Relaxed point defects in Ca2ZrPbO6 (P21/c)

Each is one defect in a periodic cell, named by the atoms that it adds and removes. Nearby atoms may have rearranged, and its site needn't be the most stable one. Unless it was free, the lattice is the bulk crystal's, which may come from another functional.

One O vacancy (Ca16O47Pb8Zr8), relaxed in r2SCAN:
79
Lattice="0 11.2126 0 -8.1119 -5.6063 -5.8211 -8.1387 16.8188 5.8301" pbc="T T T"
Zr -8.112 -2.818 -5.783
O -8.564 1.098 -4.684
O -8.574 6.713 -4.654
O -7.521 -1.665 -4.104
O -7.695 3.914 -4.048
O -6.241 0.756 -3.209
Ca -10.125 2.739 -3.241
O -6.176 6.257 -3.173
Ca -10.173 8.298 -3.226
Zr -8.101 0.028 -2.896
Zr -8.16 5.601 -2.895
Pb -4.083 5.685 -2.869
Pb -12.214 5.597 -2.844
O -10.109 10.561 -2.668
Ca -6.099 2.911 -2.585
O -10.123 4.98 -2.567
Ca -6.255 8.406 -2.45
O -3.741 7.597 -1.924
O -3.575 1.656 -1.765
O -11.646 7.345 -1.735
O -8.543 7.342 -1.747
O -11.528 12.904 -1.739
O -8.62 12.895 -1.697
O -7.681 4.509 -1.156
O -7.634 10.086 -1.193
O -4.58 4.592 -1.085
O -12.682 10.199 -1.087
O -4.504 10.292 -0.819
O -12.632 15.938 -0.822
Ca -1.962 5.651 -0.283
Ca -10.142 11.336 -0.334
Ca -2.157 11.296 -0.347
O -14.216 13.395 -0.262
O -6.174 13.419 -0.256
Ca -10.178 16.962 -0.27
O -14.275 19.055 -0.253
O -6.167 7.776 -0.195
Pb -12.159 14.018 -0.082
Pb -4.068 2.777 -0.014
Zr -8.171 8.431 0.043
Zr -0.028 8.458 0.014
Zr -8.139 14.047 0.001
Pb -12.185 19.661 0.043
Pb -4.102 8.449 0.075
O -1.957 3.425 0.286
O -10.093 9.121 0.306
O -1.989 9.058 0.296
Ca -6.23 11.196 0.339
Ca -14.46 16.873 0.296
Ca -6.163 5.516 0.359
Ca -14.266 11.114 0.361
O -10.145 14.718 0.361
O -3.496 6.679 1.097
O -8.584 12.347 1.19
O -3.492 12.331 1.242
O -11.628 12.409 1.188
O -8.561 17.953 1.199
O -11.544 18.061 1.234
O -7.652 9.581 1.725
O -7.675 15.128 1.75
O -4.6 15.055 1.782
O -12.78 20.803 1.79
O -4.503 9.322 2.07
Ca -10.044 13.936 2.627
O -6.106 17.432 2.649
Ca -10.205 19.491 2.641
O -6.16 11.854 2.692
Pb -12.286 16.597 2.811
Zr -8.15 16.801 2.95
Pb -4.053 16.815 2.896
Zr -8.164 22.431 2.925
Ca -6.305 19.639 3.213
O -10.156 21.833 3.216
Ca -6.134 14.128 3.264
O -10.025 16.163 3.259
O -8.508 18.556 4.074
O -8.603 24.106 4.122
O -7.712 21.303 4.644
O -7.617 15.698 4.664
